Relaxed point defects in NaTbSe4 (P4/nbm)

Each is one defect in a periodic cell, named by the atoms that it adds and removes. Nearby atoms may have rearranged, and its site needn't be the most stable one. Unless it was free, the lattice is the bulk crystal's, which may come from another functional.

One Tb vacancy (Na8Se32Tb7, charge -3), relaxed in r2SCAN:
47
Lattice="6.2153 6.2153 -7.5804 6.2153 -6.2153 -7.5804 -6.2153 6.2153 -7.5804" pbc="T T T"
Se 6.842 5.414 -20.789
Tb 4.714 4.711 -18.951
Se 3.821 2.461 -17.235
Se 6.929 3.791 -17.184
Se 2.419 5.473 -17.218
Se 3.791 8.598 -17.183
Se 5.433 6.848 -17.134
Na 7.775 1.551 -15.172
Na 4.627 4.71 -15.166
Na 1.561 7.766 -15.159
Na 1.555 1.553 -14.91
Se 3.891 0.634 -13.189
Se -0.781 2.471 -13.193
Se 2.485 3.902 -13.206
Se 6.906 -0.742 -13.113
Se 10.007 0.72 -13.147
Se 5.537 2.382 -13.148
Se 0.713 5.528 -13.144
Se 6.869 5.499 -13.105
Se 3.849 6.9 -13.107
Se -0.737 8.633 -13.111
Se 2.401 10.006 -13.143
Tb 4.616 -1.505 -11.376
Tb 7.772 1.552 -11.374
Tb -1.502 4.608 -11.376
Tb 4.616 4.608 -11.37
Tb 1.556 7.768 -11.374
Se 5.506 6.858 -9.652
Se 3.849 -3.796 -9.64
Se 6.869 -2.398 -9.643
Se 5.538 0.723 -9.6
Se 3.888 2.468 -9.558
Se 6.909 3.844 -9.635
Se -3.757 5.5 -9.645
Se 2.4 5.529 -9.606
Se -0.737 6.9 -9.637
Se 2.487 -0.801 -9.541
Se 0.627 3.906 -9.538
Na 1.553 1.551 -7.833
Na 4.624 -1.603 -7.582
Na 4.698 4.607 -7.587
Na -1.519 4.713 -7.581
Se 2.421 -2.37 -5.531
Se 3.822 0.643 -5.513
Se -0.71 2.46 -5.514
Se 2.458 3.819 -5.522
Tb 1.555 1.551 -3.793

One Se vacancy (Na8Se31Tb8, charge -2), loosely relaxed in r2SCAN:
47
Lattice="6.2153 6.2153 -7.5804 6.2153 -6.2153 -7.5804 -6.2153 6.2153 -7.5804" pbc="T T T"
Se 6.909 5.478 -20.704
Tb 4.64 4.498 -19.105
Se 6.942 3.773 -17.272
Se 2.424 5.494 -17.322
Se 5.499 6.83 -17.265
Se 3.826 8.572 -17.257
Se 3.862 2.351 -17.214
Na 1.473 1.511 -15.236
Na 4.597 4.748 -15.239
Na 1.669 7.81 -15.235
Na 7.684 1.62 -15.101
Se 6.709 -0.363 -13.152
Se 9.997 0.674 -13.178
Se -0.635 2.406 -13.156
Se 3.783 6.877 -13.15
Se 3.544 0.977 -13.137
Se 5.182 2.728 -13.146
Se 6.932 5.488 -13.127
Se -0.398 8.31 -13.133
Se 1.571 4.634 -12.631
Tb 4.727 -1.428 -11.524
Tb 7.643 1.566 -11.502
Tb 1.477 1.68 -11.309
Tb -1.338 4.547 -11.305
Tb 4.497 4.736 -11.3
Tb 1.672 7.607 -11.308
Se 3.87 -3.762 -9.689
Se 6.944 -2.421 -9.739
Se 2.424 -0.707 -9.694
Se 5.501 0.718 -9.633
Se 3.785 2.426 -9.581
Se 6.899 3.829 -9.642
Se -3.747 5.452 -9.643
Se -0.637 6.859 -9.581
Se 0.705 3.803 -9.287
Se 2.444 5.486 -9.29
Na 4.711 -1.67 -7.668
Na 1.665 1.454 -7.522
Na 4.691 4.533 -7.502
Na -1.546 4.772 -7.503
Se 4.18 0.345 -5.559
Se -0.63 2.391 -5.595
Se 2.652 3.432 -5.571
Se 2.436 -2.423 -5.547
Se -3.758 3.805 -5.541
Tb 1.723 1.498 -3.923
Se -0.669 0.714 -2.093

One Se vacancy (Na8Se31Tb8, charge -4), loosely relaxed in r2SCAN:
47
Lattice="6.2153 6.2153 -7.5804 6.2153 -6.2153 -7.5804 -6.2153 6.2153 -7.5804" pbc="T T T"
Se 6.908 5.475 -20.71
Tb 4.675 4.464 -19.093
Se 2.415 5.476 -17.376
Se 5.348 6.739 -17.312
Se 3.605 8.434 -17.32
Se 3.956 2.325 -17.211
Se 6.961 3.749 -17.24
Na 1.518 1.613 -15.221
Na 4.542 4.723 -15.215
Na 1.624 7.74 -15.218
Na 7.772 1.479 -15.13
Se 6.655 -0.409 -13.186
Se 9.997 0.655 -13.172
Se -0.656 2.415 -13.171
Se 3.819 6.88 -13.165
Se 3.47 1.035 -13.077
Se 5.156 2.74 -13.103
Se 8.611 3.749 -13.145
Se -0.318 8.244 -13.072
Se 1.609 4.643 -12.659
Tb 4.697 -1.4 -11.519
Tb 7.551 1.542 -11.504
Tb 1.363 1.755 -11.219
Tb -1.426 4.454 -11.223
Tb 4.561 4.825 -11.227
Tb 1.789 7.525 -11.217
Se 6.951 -2.407 -9.794
Se 4.025 -3.676 -9.75
Se 2.41 -0.692 -9.663
Se 5.405 0.741 -9.628
Se 3.72 2.568 -9.568
Se 6.85 3.832 -9.622
Se -3.705 5.444 -9.627
Se -0.578 6.712 -9.568
Se 0.381 3.615 -9.361
Se 2.769 5.68 -9.341
Na 4.713 -1.647 -7.657
Na 1.563 1.608 -7.558
Na 4.712 4.627 -7.519
Na -1.561 4.669 -7.52
Se 0.753 -0.688 -5.568
Se -0.611 2.422 -5.591
Se 2.718 3.483 -5.605
Se -3.759 3.804 -5.551
Se 4.208 0.327 -5.521
Tb 1.816 1.524 -3.931
Se -0.449 0.842 -2.164

One Se vacancy (Na8Se31Tb8, charge -1, atomic moments summing to 0.6 μB), relaxed in r2SCAN:
47
Lattice="6.2153 6.2153 -7.5804 6.2153 -6.2153 -7.5804 -6.2153 6.2153 -7.5804" pbc="T T T"
Se 6.918 5.485 -20.702
Tb 4.673 4.57 -19.054
Se 6.942 3.778 -17.255
Se 2.425 5.494 -17.29
Se 3.824 8.585 -17.253
Se 3.848 2.366 -17.231
Se 5.513 6.862 -17.249
Na 1.513 1.484 -15.227
Na 4.662 4.703 -15.228
Na 1.64 7.817 -15.22
Na 7.726 1.591 -15.108
Se 6.811 -0.552 -13.152
Se 10.067 0.712 -13.173
Se -0.578 2.477 -13.153
Se 3.624 0.891 -13.124
Se 5.294 2.613 -13.13
Se 3.727 6.808 -13.147
Se -0.478 8.395 -13.125
Se 1.572 4.64 -12.706
Tb 4.691 -1.499 -11.472
Tb 7.723 1.549 -11.47
Tb 1.507 1.663 -11.32
Tb -1.381 4.585 -11.328
Tb 4.537 4.703 -11.323
Tb 1.637 7.621 -11.32
Se 3.85 -3.792 -9.67
Se 6.939 -2.423 -9.709
Se 2.421 -0.707 -9.676
Se 5.517 0.706 -9.65
Se 6.913 3.817 -9.662
Se -3.761 5.468 -9.665
Se 3.804 2.414 -9.601
Se -0.656 6.873 -9.596
Se 0.707 3.802 -9.343
Se 2.44 5.486 -9.344
Na 4.683 -1.629 -7.65
Na 1.626 1.487 -7.536
Na 4.71 4.572 -7.529
Na -1.569 4.718 -7.528
Se -0.704 2.355 -5.59
Se 2.549 3.622 -5.57
Se 2.431 -2.428 -5.544
Se 0.719 -0.717 -5.547
Se 4.066 0.461 -5.549
Se -3.771 3.802 -5.537
Tb 1.641 1.52 -3.888
Se -0.675 0.701 -2.086

One Se vacancy (Na8Se31Tb8, charge -3, atomic moments summing to 0.7 μB), loosely relaxed in r2SCAN:
47
Lattice="6.2153 6.2153 -7.5804 6.2153 -6.2153 -7.5804 -6.2153 6.2153 -7.5804" pbc="T T T"
Se 6.903 5.474 -20.714
Tb 4.66 4.477 -19.105
Se 2.422 5.479 -17.355
Se 6.948 3.764 -17.252
Se 5.411 6.766 -17.291
Se 3.707 8.487 -17.289
Se 3.904 2.328 -17.214
Na 1.5 1.563 -15.225
Na 4.591 4.722 -15.23
Na 1.648 7.753 -15.223
Na 7.746 1.538 -15.115
Se 6.682 -0.39 -13.173
Se 10.002 0.67 -13.176
Se -0.641 2.417 -13.16
Se 3.794 6.873 -13.158
Se 3.509 1.008 -13.102
Se 5.171 2.736 -13.11
Se 8.63 3.774 -13.129
Se -0.359 8.273 -13.101
Se 1.59 4.641 -12.646
Tb 4.708 -1.407 -11.526
Tb 7.605 1.551 -11.506
Tb 1.417 1.703 -11.259
Tb -1.374 4.495 -11.255
Tb 4.518 4.79 -11.256
Tb 1.731 7.577 -11.259
Se 6.941 -2.409 -9.771
Se 3.958 -3.697 -9.722
Se 2.415 -0.699 -9.674
Se 5.458 0.739 -9.629
Se 3.747 2.483 -9.571
Se 6.889 3.828 -9.629
Se -3.74 5.452 -9.63
Se -0.602 6.798 -9.57
Se 0.549 3.662 -9.341
Se 2.602 5.63 -9.334
Na 4.711 -1.651 -7.657
Na 1.601 1.546 -7.534
Na 4.681 4.598 -7.522
Na -1.529 4.7 -7.519
Se 0.73 -0.707 -5.553
Se -0.634 2.406 -5.596
Se 2.688 3.463 -5.591
Se -3.755 3.809 -5.552
Se 4.192 0.333 -5.526
Tb 1.76 1.517 -3.93
Se -0.554 0.797 -2.13

One Se vacancy (Na8Se31Tb8, charge -5, atomic moments summing to 0.7 μB), loosely relaxed in r2SCAN:
47
Lattice="6.2153 6.2153 -7.5804 6.2153 -6.2153 -7.5804 -6.2153 6.2153 -7.5804" pbc="T T T"
Se 6.904 5.484 -20.732
Tb 4.681 4.444 -19.124
Se 2.51 5.384 -17.394
Se 5.354 6.719 -17.33
Se 3.604 8.427 -17.297
Se 3.961 2.299 -17.237
Se 6.966 3.796 -17.245
Na 1.541 1.515 -15.244
Na 4.637 4.716 -15.236
Na 1.587 7.666 -15.236
Na 7.727 1.587 -15.096
Se 6.694 -0.387 -13.214
Se 9.984 0.666 -13.167
Se -0.653 2.425 -13.156
Se 3.785 6.882 -13.17
Se 3.487 1.035 -13.084
Se 5.137 2.77 -13.091
Se 8.6 3.743 -13.108
Se -0.337 8.253 -13.092
Se 1.553 4.673 -12.658
Tb 4.781 -1.383 -11.492
Tb 7.533 1.505 -11.444
Tb 1.378 1.763 -11.199
Tb -1.415 4.462 -11.197
Tb 4.428 4.826 -11.185
Tb 1.785 7.639 -11.215
Se 4.053 -3.597 -9.751
Se 7.078 -2.532 -9.82
Se 2.45 -0.66 -9.661
Se 5.573 0.554 -9.577
Se 3.579 2.641 -9.619
Se 6.759 3.804 -9.62
Se -3.729 5.425 -9.615
Se -0.535 6.771 -9.582
Se 0.362 3.588 -9.339
Se 2.623 5.865 -9.328
Na 4.842 -1.639 -7.651
Na 1.606 1.6 -7.575
Na 4.583 4.598 -7.562
Na -1.542 4.723 -7.512
Se 0.729 -0.704 -5.558
Se -0.61 2.401 -5.603
Se 2.698 3.448 -5.618
Se -3.733 3.839 -5.553
Se 4.213 0.306 -5.519
Tb 1.825 1.479 -3.934
Se -0.501 0.838 -2.169

One interstitial Na atom (Na9Se32Tb8, charge +1), relaxed in r2SCAN:
49
Lattice="6.2153 6.2153 -7.5804 6.2153 -6.2153 -7.5804 -6.2153 6.2153 -7.5804" pbc="T T T"
Tb 4.703 4.69 -19.023
Se 3.802 2.423 -17.485
Se 6.897 3.791 -17.2
Se 2.446 5.47 -17.198
Se 3.804 8.612 -17.202
Na 1.238 1.558 -15.162
Na 4.66 1.551 -15.162
Na 8.085 1.559 -15.163
Na 4.659 4.977 -15.162
Na 1.524 7.772 -15.162
Se 0.723 5.492 -13.163
Se -0.696 8.622 -13.195
Se 0.742 -0.662 -13.131
Se 6.899 -0.679 -13.126
Se 10.031 0.7 -13.118
Se -0.709 2.411 -13.12
Se 2.425 3.789 -13.124
Se 8.582 3.774 -13.129
Se 6.879 5.473 -13.128
Se 3.802 6.931 -13.125
Se 3.8 0.69 -12.838
Se 5.525 2.421 -12.842
Tb -1.593 4.636 -11.443
Tb 1.583 7.805 -11.437
Tb 4.703 -1.58 -11.304
Tb 7.797 1.52 -11.304
Tb 1.525 1.59 -11.304
Tb 4.622 4.691 -11.304
Se -0.692 6.902 -9.904
Se 3.819 -3.802 -9.627
Se 6.956 -2.439 -9.614
Se 2.387 -0.726 -9.584
Se -0.697 0.713 -9.619
Se 3.806 2.408 -9.552
Se 6.937 3.837 -9.582
Se 0.663 3.855 -9.617
Se -3.788 5.534 -9.62
Se 2.369 5.55 -9.616
Se 5.506 6.913 -9.624
Se 5.518 0.702 -9.55
Na 4.662 -1.523 -7.583
Na 1.584 1.555 -7.582
Na -1.555 4.346 -7.583
Na 4.66 4.632 -7.583
Se 3.804 0.704 -5.613
Se 2.386 3.834 -5.581
Se -0.694 2.394 -5.545
Se -3.771 3.853 -5.546
Tb 1.526 1.521 -3.856

One interstitial Tb atom (Na8Se32Tb9, charge +3), relaxed in r2SCAN:
49
Lattice="6.2153 6.2153 -7.5804 6.2153 -6.2153 -7.5804 -6.2153 6.2153 -7.5804" pbc="T T T"
Tb 4.7 4.807 -18.932
Se 2.395 5.643 -17.363
Se 6.969 3.897 -17.23
Se 3.787 2.553 -17.135
Na 3.436 7.087 -15.344
Na 1.569 1.762 -15.16
Na 7.931 1.741 -15.147
Na 4.988 4.376 -15.119
Na 0.631 8.051 -15.143
Se 0.763 -0.615 -13.183
Se 6.93 -0.626 -13.213
Se 3.883 0.776 -13.219
Se 10.118 0.857 -13.088
Se -0.593 2.54 -13.126
Se 5.569 2.49 -13.115
Se 2.519 4.009 -13.101
Se 0.818 5.714 -13.14
Se -0.739 8.765 -12.937
Se 3.978 7.031 -12.819
Tb -1.44 4.824 -11.504
Tb 1.612 1.64 -11.414
Tb 7.787 1.712 -11.41
Tb 4.683 -1.46 -11.336
Tb 4.763 4.751 -11.259
Tb 1.646 7.884 -11.321
Se 5.465 0.804 -9.73
Se -2.17 2.662 -9.674
Se 3.943 -3.693 -9.587
Se 6.912 -2.243 -9.637
Se 2.463 -0.635 -9.647
Se -0.555 0.834 -9.609
Se 3.783 2.519 -9.625
Se 6.998 3.859 -9.575
Se 0.73 4.085 -9.547
Se -3.67 5.5 -9.55
Se 2.486 5.727 -9.54
Se -0.777 7.006 -9.533
Na 4.683 -1.475 -7.599
Na 1.682 1.582 -7.575
Tb -1.475 4.814 -7.603
Na 4.657 4.903 -7.538
Se -3.719 3.917 -5.661
Se -0.636 2.583 -5.571
Se 2.468 3.938 -5.58
Se 2.477 -2.286 -5.524
Se 0.749 -0.617 -5.483
Se 3.823 0.819 -5.508
Tb 1.625 1.711 -3.779
Se -0.563 0.822 -1.988

One interstitial Tb atom (Na8Se32Tb9, charge +2, atomic moments summing to 0.7 μB), relaxed in r2SCAN:
49
Lattice="6.2153 6.2153 -7.5804 6.2153 -6.2153 -7.5804 -6.2153 6.2153 -7.5804" pbc="T T T"
Tb 4.705 4.812 -18.935
Se 2.403 5.661 -17.348
Se 3.794 2.558 -17.158
Se 6.976 3.884 -17.225
Na 3.473 7.107 -15.324
Na 1.562 1.755 -15.158
Na 0.649 8.06 -15.161
Na 7.941 1.726 -15.141
Na 4.989 4.37 -15.125
Se 0.723 -0.608 -13.16
Se 6.929 -0.616 -13.224
Se 3.886 0.752 -13.225
Se 10.1 0.867 -13.082
Se 5.568 2.496 -13.105
Se -0.614 2.557 -13.117
Se 2.511 3.981 -13.105
Se 0.807 5.699 -13.136
Se -0.726 8.768 -12.944
Se 3.978 7.001 -12.794
Tb -1.446 4.834 -11.469
Tb 4.689 -1.465 -11.363
Tb 1.593 1.631 -11.415
Tb 7.777 1.723 -11.399
Tb 4.752 4.74 -11.26
Tb 1.658 7.878 -11.328
Se 2.464 -0.64 -9.655
Se 5.46 0.784 -9.732
Se -2.195 2.684 -9.665
Se 3.942 -3.679 -9.598
Se 6.919 -2.237 -9.641
Se -0.563 0.82 -9.619
Se 3.775 2.504 -9.626
Se 6.961 3.872 -9.593
Se 2.504 5.707 -9.55
Se 0.722 4.061 -9.534
Se -3.647 5.524 -9.52
Se -0.744 7.005 -9.524
Na 4.68 -1.476 -7.595
Na 1.677 1.588 -7.576
Tb -1.472 4.805 -7.596
Na 4.66 4.906 -7.537
Se -3.696 3.916 -5.689
Se -0.642 2.615 -5.608
Se 2.494 3.943 -5.566
Se 2.48 -2.272 -5.518
Se 0.736 -0.605 -5.489
Se 3.831 0.811 -5.504
Tb 1.624 1.714 -3.789
Se -0.566 0.821 -1.993

One interstitial Se atom (Na8Se33Tb8, charge +2), relaxed in r2SCAN:
49
Lattice="6.2153 6.2153 -7.5804 6.2153 -6.2153 -7.5804 -6.2153 6.2153 -7.5804" pbc="T T T"
Se 6.783 5.407 -20.687
Tb 4.645 4.784 -18.825
Se 3.845 2.396 -17.278
Se 6.886 3.795 -17.202
Se 2.432 5.554 -17.161
Na 1.555 1.505 -15.126
Na 7.697 1.495 -15.123
Na 4.709 4.624 -15.117
Na 2.311 8.148 -15.136
Se 0.185 6.387 -14.858
Se -0.76 8.113 -13.53
Se 6.99 -0.703 -13.08
Se 3.798 0.599 -13.104
Se 10.078 0.769 -13.115
Se 5.474 2.348 -13.1
Se -0.655 2.466 -13.105
Se 8.526 3.688 -13.086
Se 2.556 3.761 -13.069
Se 6.89 5.457 -13.075
Se 2.355 10.034 -13.051
Se 3.875 6.901 -13.021
Se 0.876 5.396 -12.649
Tb 4.671 -1.583 -11.352
Tb 1.546 1.511 -11.368
Tb 7.784 1.552 -11.344
Tb -1.641 4.614 -11.336
Tb 4.719 4.641 -11.268
Tb 1.692 7.808 -11.236
Se 5.423 0.79 -9.766
Se -2.314 2.418 -9.674
Se -0.689 6.893 -9.696
Se 3.865 -3.82 -9.558
Se 2.392 -0.745 -9.618
Se -0.641 0.717 -9.572
Se 3.717 2.437 -9.594
Se 0.711 3.839 -9.592
Se -3.825 5.496 -9.565
Se 6.921 -2.343 -9.543
Se 6.947 3.751 -9.528
Se 2.442 5.522 -9.527
Na -1.458 4.774 -7.565
Na 4.259 -1.803 -7.542
Na 1.503 1.593 -7.548
Na 4.611 4.692 -7.549
Se 3.518 0.55 -5.538
Se -0.689 2.428 -5.519
Se 2.478 3.799 -5.459
Tb 1.505 1.571 -3.715
Se -0.659 0.694 -1.947

One interstitial Se atom (Na8Se33Tb8, charge -2), loosely relaxed in r2SCAN:
49
Lattice="6.2153 6.2153 -7.5804 6.2153 -6.2153 -7.5804 -6.2153 6.2153 -7.5804" pbc="T T T"
Se 6.716 5.357 -20.748
Tb 4.606 4.595 -19.011
Se 3.723 2.342 -17.425
Se 6.852 3.789 -17.298
Se 2.433 5.48 -17.187
Se 5.501 6.894 -17.238
Na 8.119 1.499 -15.177
Na 1.805 1.588 -15.174
Na 4.632 4.885 -15.18
Na 1.451 7.74 -15.175
Se 5.528 2.282 -14.679
Se -0.635 2.39 -13.175
Se 0.765 5.479 -13.161
Se -0.763 8.518 -13.184
Se 2.187 9.848 -13.162
Se 6.882 -0.631 -13.105
Se 3.461 0.367 -13.076
Se 10.041 0.701 -13.127
Se 2.479 3.759 -13.101
Se 8.63 3.796 -13.131
Se 3.787 6.975 -13.141
Se 5.6 2.487 -12.374
Tb 4.524 -1.533 -11.469
Tb 1.567 1.424 -11.457
Tb -1.569 4.627 -11.469
Tb 1.488 7.756 -11.406
Tb 7.878 1.557 -11.309
Tb 4.656 4.772 -11.305
Se -0.783 6.865 -9.856
Se 3.807 -3.79 -9.642
Se 6.908 -2.402 -9.647
Se 2.367 -0.745 -9.638
Se 5.461 0.641 -9.562
Se 3.757 2.368 -9.564
Se -2.352 2.457 -9.587
Se 0.672 3.815 -9.643
Se -3.815 5.488 -9.635
Se 2.368 5.532 -9.619
Se 6.893 3.805 -9.543
Na 4.651 -1.556 -7.62
Na 1.541 1.523 -7.632
Na 4.623 4.559 -7.587
Na -1.505 4.989 -7.599
Se 3.726 0.638 -5.621
Se -0.709 2.447 -5.594
Se 2.341 3.834 -5.589
Se 0.709 -0.696 -5.55
Tb 1.505 1.526 -3.869
Se -0.671 0.748 -1.991

One interstitial Se atom (Na8Se33Tb8, charge -4), loosely relaxed in r2SCAN:
49
Lattice="6.2153 6.2153 -7.5804 6.2153 -6.2153 -7.5804 -6.2153 6.2153 -7.5804" pbc="T T T"
Se 6.715 5.337 -20.636
Tb 4.453 4.638 -18.862
Se 6.819 3.639 -17.268
Se 2.132 5.833 -17.337
Se 3.524 2.686 -17.133
Na 7.853 1.411 -15.367
Na 1.501 1.508 -15.259
Na 4.588 4.525 -15.219
Na 1.638 7.829 -15.192
Se 5.963 2.565 -13.457
Se 3.438 0.544 -13.442
Se 6.915 -0.602 -13.281
Se 10.105 0.704 -13.281
Se -0.518 2.35 -13.172
Se 0.869 5.465 -13.199
Se 3.879 6.843 -13.183
Se 2.575 3.531 -13.148
Se 2.249 9.877 -13.141
Se -0.74 8.668 -12.92
Tb 4.484 -1.429 -11.668
Tb 7.931 1.709 -11.681
Tb 4.948 4.436 -11.564
Tb 1.705 1.384 -11.411
Tb -1.3 4.73 -11.377
Tb 1.547 7.639 -11.371
Se 5.285 1.326 -10.865
Se 6.629 -2.073 -9.826
Se 2.712 5.428 -9.838
Se 3.873 -3.798 -9.746
Se -0.648 0.651 -9.685
Se -2.27 2.443 -9.68
Se 0.97 3.781 -9.724
Se 7.058 3.775 -9.71
Se -0.445 6.704 -9.666
Se 2.373 -0.908 -9.644
Se -3.667 5.55 -9.635
Se 3.077 2.28 -8.874
Se 5.102 0.938 -8.469
Na -1.454 4.8 -7.703
Na 4.702 -1.779 -7.638
Na 4.67 4.491 -7.603
Na 1.085 1.221 -7.456
Se 2.736 -2.222 -5.554
Se -0.699 2.423 -5.587
Se 2.355 3.849 -5.578
Se 0.943 -0.592 -5.403
Se 3.849 0.743 -5.339
Tb 1.61 1.734 -3.696
Se -0.609 0.661 -2.132

One interstitial Se atom (Na8Se33Tb8, charge -1, atomic moments summing to 0.7 μB), loosely relaxed in r2SCAN:
49
Lattice="6.2153 6.2153 -7.5804 6.2153 -6.2153 -7.5804 -6.2153 6.2153 -7.5804" pbc="T T T"
Se 6.802 5.418 -20.767
Tb 4.639 4.613 -19.033
Se 3.733 2.352 -17.474
Se 6.882 3.796 -17.345
Se 10.009 2.395 -17.227
Se 2.43 5.458 -17.197
Se 5.476 6.883 -17.214
Na 8.151 1.474 -15.167
Na 1.807 1.585 -15.164
Na 4.596 4.897 -15.181
Na 1.489 7.755 -15.174
Se 5.581 2.334 -14.761
Se -0.668 2.399 -13.171
Se 0.735 5.475 -13.177
Se -0.763 8.543 -13.227
Se 2.289 9.925 -13.187
Se 6.906 -0.655 -13.085
Se 10.049 0.7 -13.116
Se 2.444 3.775 -13.09
Se 8.582 3.765 -13.104
Se 6.872 5.466 -13.11
Se 3.795 6.955 -13.141
Se 3.539 0.471 -12.919
Se 5.471 2.35 -12.46
Tb -1.595 4.624 -11.464
Tb 4.597 -1.587 -11.386
Tb 1.498 1.487 -11.371
Tb 1.505 7.767 -11.45
Tb 7.854 1.525 -11.286
Tb 4.618 4.739 -11.292
Se -0.778 6.881 -9.914
Se 6.916 -2.431 -9.629
Se 2.373 -0.739 -9.64
Se -2.373 2.445 -9.579
Se 3.764 2.384 -9.553
Se 0.647 3.827 -9.624
Se 6.889 3.797 -9.581
Se -3.826 5.489 -9.641
Se 2.348 5.535 -9.625
Se 5.479 0.661 -9.549
Na 4.626 -1.566 -7.613
Na 1.522 1.503 -7.611
Na 4.645 4.588 -7.589
Na -1.495 5.027 -7.583
Se 3.74 0.64 -5.647
Se -0.709 2.432 -5.595
Se 2.358 3.826 -5.597
Tb 1.5 1.508 -3.879
Se -0.681 0.729 -2.008

One interstitial Se atom (Na8Se33Tb8, charge -5, atomic moments summing to 0.7 μB), loosely relaxed in r2SCAN:
49
Lattice="6.2153 6.2153 -7.5804 6.2153 -6.2153 -7.5804 -6.2153 6.2153 -7.5804" pbc="T T T"
Se 6.781 5.34 -20.638
Tb 4.468 4.741 -18.86
Se 2.142 5.836 -17.318
Se 6.836 3.681 -17.249
Se 3.561 2.697 -17.105
Na 7.849 1.417 -15.366
Na 1.683 1.521 -15.151
Na 1.621 7.811 -15.207
Na 4.592 4.525 -15.146
Se 3.655 0.245 -13.538
Se 5.988 2.568 -13.488
Se 6.894 -0.645 -13.312
Se 10.145 0.773 -13.269
Se 0.576 5.769 -13.307
Se 3.833 6.78 -13.169
Se -0.366 2.391 -13.141
Se 2.195 9.766 -13.139
Se 2.738 3.487 -13.01
Se -0.905 8.8 -12.909
Tb 4.503 -1.571 -11.714
Tb 7.887 1.688 -11.72
Tb 1.954 1.381 -11.469
Tb 4.878 4.376 -11.544
Tb -1.322 4.796 -11.483
Tb 1.398 7.635 -11.442
Se 5.196 1.201 -10.885
Se 6.642 -2.088 -9.784
Se 2.585 5.54 -9.799
Se 3.916 -3.846 -9.714
Se -0.557 0.698 -9.702
Se -2.235 2.432 -9.731
Se 7.038 3.72 -9.709
Se 0.898 3.847 -9.738
Se -3.674 5.498 -9.653
Se 2.457 -0.955 -9.642
Se -0.619 6.778 -9.603
Se 3.118 2.399 -8.882
Se 5.079 0.989 -8.473
Na -1.389 4.604 -7.768
Na 4.759 -1.776 -7.607
Na 4.63 4.611 -7.573
Na 1.199 1.193 -7.456
Se 2.716 -2.224 -5.582
Se -0.706 2.342 -5.624
Se 2.357 3.877 -5.535
Se 0.886 -0.603 -5.385
Se 3.692 0.849 -5.326
Tb 1.546 1.735 -3.683
Se -0.605 0.618 -2.072

Na in place of one Tb atom (Na9Se32Tb7, charge -2), relaxed in r2SCAN:
48
Lattice="6.2153 6.2153 -7.5804 6.2153 -6.2153 -7.5804 -6.2153 6.2153 -7.5804" pbc="T T T"
Se 6.852 5.437 -20.791
Tb 4.698 4.695 -18.958
Se 3.818 2.446 -17.231
Se 6.925 3.799 -17.193
Se 2.413 5.48 -17.221
Se 3.794 8.604 -17.191
Se 5.448 6.86 -17.137
Na 7.764 1.548 -15.174
Na 4.641 4.692 -15.167
Na 1.555 7.767 -15.171
Na 1.556 1.557 -15.055
Se 3.875 0.647 -13.196
Se -0.768 2.457 -13.199
Se 2.47 3.878 -13.206
Se 6.911 -0.734 -13.117
Se 10.008 0.716 -13.147
Se 5.531 2.388 -13.146
Se 0.711 5.521 -13.146
Se 6.881 5.504 -13.113
Se 3.837 6.909 -13.115
Se -0.727 8.626 -13.117
Se 2.4 10.013 -13.146
Tb 4.627 -1.524 -11.381
Na 1.545 1.545 -11.379
Tb 7.772 1.553 -11.378
Tb -1.52 4.623 -11.383
Tb 4.629 4.628 -11.377
Tb 1.557 7.769 -11.379
Se 3.836 -3.803 -9.641
Se 6.881 -2.401 -9.643
Se 2.469 -0.774 -9.551
Se 5.532 0.715 -9.611
Se 3.874 2.455 -9.562
Se 6.911 3.839 -9.639
Se -3.772 5.504 -9.645
Se 2.399 5.52 -9.614
Se -0.73 6.907 -9.643
Se 5.504 6.875 -9.65
Se 0.637 3.882 -9.548
Na 1.548 1.557 -7.697
Na 4.634 -1.583 -7.585
Na 4.68 4.628 -7.59
Na -1.533 4.694 -7.585
Se 2.412 -2.379 -5.538
Se 3.818 0.659 -5.524
Se -0.709 2.444 -5.528
Se 2.444 3.815 -5.532
Tb 1.552 1.551 -3.798

Na in place of one Se atom (Na9Se31Tb8, charge +1), relaxed in r2SCAN:
48
Lattice="6.2153 6.2153 -7.5804 6.2153 -6.2153 -7.5804 -6.2153 6.2153 -7.5804" pbc="T T T"
Tb 4.718 4.651 -18.981
Se 3.858 2.353 -17.271
Se 6.911 3.801 -17.201
Se 2.461 5.474 -17.204
Se 3.828 8.59 -17.2
Na 1.829 8.449 -15.179
Na 7.73 1.475 -15.088
Na 1.656 1.598 -15.121
Na 4.619 4.559 -15.125
Na 0.674 5.591 -14.803
Se -0.479 8.403 -13.166
Se 7.001 -0.79 -13.097
Se 0.671 -0.659 -13.104
Se 3.834 0.693 -13.077
Se 10.048 0.812 -13.117
Se 5.508 2.405 -13.079
Se -0.592 2.545 -13.131
Se 6.879 5.547 -13.107
Se 3.665 6.806 -13.137
Se 8.541 3.796 -13.025
Se 2.053 4.155 -12.905
Tb 1.57 1.644 -11.371
Tb 4.563 4.643 -11.374
Tb 4.693 -1.549 -11.34
Tb 7.77 1.526 -11.346
Tb -1.566 4.597 -11.271
Tb 1.623 7.759 -11.255
Se 6.877 3.846 -9.654
Se -0.661 6.856 -9.65
Se 3.837 -3.814 -9.62
Se 6.961 -2.45 -9.615
Se 2.371 -0.679 -9.645
Se -0.678 0.69 -9.631
Se 5.537 0.671 -9.574
Se 3.831 2.38 -9.553
Se -3.809 5.502 -9.614
Se 0.708 3.809 -9.487
Se 2.426 5.496 -9.481
Na 4.023 -1.823 -7.598
Na 1.505 1.526 -7.563
Na 4.693 4.707 -7.558
Na -1.468 4.699 -7.508
Se 4.016 0.493 -5.589
Se -0.81 2.375 -5.54
Se 2.476 3.721 -5.542
Se -3.794 3.902 -5.436
Tb 1.556 1.503 -3.817
Se -0.693 0.692 -2.044
